Relaxed structures from a DFT study of the aqueous cleavage of the Si-N bond of Si(NH2)2-NH in the ring Si(NH2)2NH(SiH2NH) (a cluster model of silicon nitride) by HF2⁻; 3 further explicit waters

They can include metastable forms and fragments. Learned potentials proposed many of the starting structures.

The reactants' complex (2 F, 15 H, 4 N, 3 O and 2 Si atoms, charge -1, singlet), relaxed in B3LYP-D4 in a continuum of water:
26
pbc="F F F"
N 0.669 -0.829 0.455
Si -1.054 -0.683 -0.074
N -1.062 0.807 -0.884
N -2.178 -0.908 1.201
Si -2.766 -2.417 0.56
N -1.625 -2.167 -0.731
F 1.451 1.044 2.148
F 2.495 -0.372 -1.387
O -0.335 2.748 1.26
O 3.527 1.252 0.491
O 1.297 1.541 -2.634
H 0.943 -0.096 1.183
H 0.846 -1.747 0.876
H -0.278 1.077 -1.493
H -1.945 1.124 -1.284
H -2.43 -0.352 2.009
H -4.196 -2.429 0.163
H -2.515 -3.608 1.408
H -1.384 -2.703 -1.557
H 1.378 -0.707 -0.334
H -0.677 2.21 0.516
H 0.364 2.157 1.649
H 2.786 1.225 1.146
H 3.216 0.657 -0.232
H 1.805 0.812 -2.173
H 1.669 2.363 -2.282

The products' complex (2 F, 15 H, 4 N, 3 O and 2 Si atoms, charge -1, singlet), relaxed in B3LYP-D4 in a continuum of water:
26
pbc="F F F"
N 1.13 1.543 -0.321
Si 1.251 -0.429 -0.243
N 0.15 -0.522 -1.594
N 0.652 -0.396 1.391
Si 0.14 -1.689 2.401
N -1.221 -2.538 1.765
F -1.431 2.536 -0.029
F 1.414 -2.144 -0.202
O -1.304 3.035 -2.565
O -2.422 0.135 -0.441
O 2.908 -0.212 -0.498
H 1.73 1.974 0.388
H 0.165 1.914 -0.175
H 0.117 -1.405 -2.099
H -1.597 -0.241 -0.831
H 1.458 1.906 -1.22
H 1.166 -2.737 2.638
H -0.129 -1.029 3.715
H -2.082 -2.029 1.569
H -1.432 -3.469 2.12
H -2.135 1.062 -0.23
H -1.367 2.846 -1.585
H -1.14 2.171 -2.97
H 0.492 0.519 1.808
H 3.394 -1.048 -0.533
H 0.092 0.25 -2.255

An intermediate (2 F, 15 H, 4 N, 3 O and 2 Si atoms, charge -1, singlet), relaxed in B3LYP-D4 in a continuum of water:
26
pbc="F F F"
N 0.158 -1.243 -0.554
Si 1.48 0.082 -0.299
N 2.728 -0.058 -1.467
N 0.461 1.36 -1.202
Si 0.677 2.54 0.033
N 1.282 1.251 1.017
F 2.256 -1.051 0.751
F -2.249 -0.968 0.759
O -2.369 0.889 -1.165
O -0.994 0.375 2.652
O -2.724 -3.525 0.63
H 0.509 -2.183 -0.348
H -0.158 -1.241 -1.529
H 2.788 0.542 -2.283
H 3.553 -0.635 -1.334
H 0.558 1.536 -2.2
H 1.645 3.638 -0.255
H -0.559 3.19 0.546
H 1.848 1.269 1.86
H -0.709 -1.109 0.018
H -2.438 0.213 -0.451
H -1.394 1.07 -1.207
H -1.517 -0.141 1.989
H -0.222 0.689 2.13
H -2.541 -2.548 0.7
H -2.071 -3.941 1.211

An intermediate (2 F, 15 H, 4 N, 3 O and 2 Si atoms, charge -1, singlet), relaxed in B3LYP-D4 in a continuum of water:
26
pbc="F F F"
N 2.768 0.801 -0.5
Si 1.271 0.316 0.148
N 0.418 -1.049 -0.726
N 0.266 1.121 1.313
Si -0.541 2.325 0.408
N 0.269 1.701 -1.05
F -1.114 0.071 -2.694
F 1.964 -0.77 1.249
O -1.559 -2.052 0.757
O -3.024 -0.558 -0.954
O -0.029 -2.057 2.899
H 2.894 1.5 -1.224
H 3.645 0.416 -0.161
H -0.357 -1.503 -0.104
H 1.075 -1.796 -0.971
H -0.646 -2.075 2.096
H -2.014 2.225 0.334
H -0.153 3.729 0.673
H -0.337 1.223 -1.761
H -2.517 -1.118 -0.299
H -1.724 -2.974 0.513
H -2.347 -0.309 -1.634
H 0.865 2.363 -1.553
H 0.22 0.884 2.299
H 0.783 -1.663 2.541
H -0.074 -0.75 -1.598

An intermediate (2 F, 15 H, 4 N, 3 O and 2 Si atoms, charge -1, singlet), relaxed in B3LYP-D4 in a continuum of water:
26
pbc="F F F"
N 0.705 -1.911 0.847
Si -0.412 -1.682 -0.444
N -1.879 -0.78 -0.148
N 0.148 -1.879 -2.094
Si 0.997 -0.449 -2.463
N 0.612 0.224 -0.878
F -1.129 -3.203 -0.296
F 0.012 2.24 2.087
O -0.967 2.715 -0.256
O 2.157 0.891 1.624
O -1.746 0.298 2.503
H 0.509 -2.644 1.524
H 1.184 -1.127 1.282
H -1.999 0.116 -0.617
H -2.741 -1.317 -0.243
H 0.009 -2.724 -2.64
H 2.461 -0.583 -2.665
H 0.444 0.379 -3.563
H 0.011 1.061 -0.85
H 1.385 0.412 -0.227
H -0.545 3.516 -0.598
H -0.581 2.585 0.659
H 1.351 1.452 1.827
H 2.906 1.504 1.637
H -1.086 1.026 2.381
H -1.805 -0.122 1.608

An intermediate (2 F, 15 H, 4 N, 3 O and 2 Si atoms, charge -1, singlet), relaxed in B3LYP-D4 in a continuum of water:
26
pbc="F F F"
N 1.474 -0.002 -0.261
Si 0.047 -0.584 -1.086
N 0.009 -0.816 -2.794
N -0.643 1.435 -1.352
Si -2.112 0.979 -0.477
N -1.448 -0.559 -0.174
F 0.394 -2.231 -0.754
F 1.135 2.938 0.026
O 0.334 2.334 2.413
O -0.12 -2.986 1.875
O 1.109 -0.444 2.457
H 1.658 1.005 -0.289
H 2.329 -0.522 -0.456
H 0.423 -1.66 -3.184
H 0.095 -0.035 -3.438
H -0.756 1.753 -2.317
H -3.294 1.033 -1.374
H -2.38 1.83 0.705
H -1.823 -1.353 0.336
H -0.004 2.107 -0.86
H 0.499 1.375 2.505
H 0.65 2.56 1.489
H 0.091 -2.833 0.932
H 0.434 -3.738 2.135
H 0.63 -1.297 2.464
H 1.27 -0.291 1.479
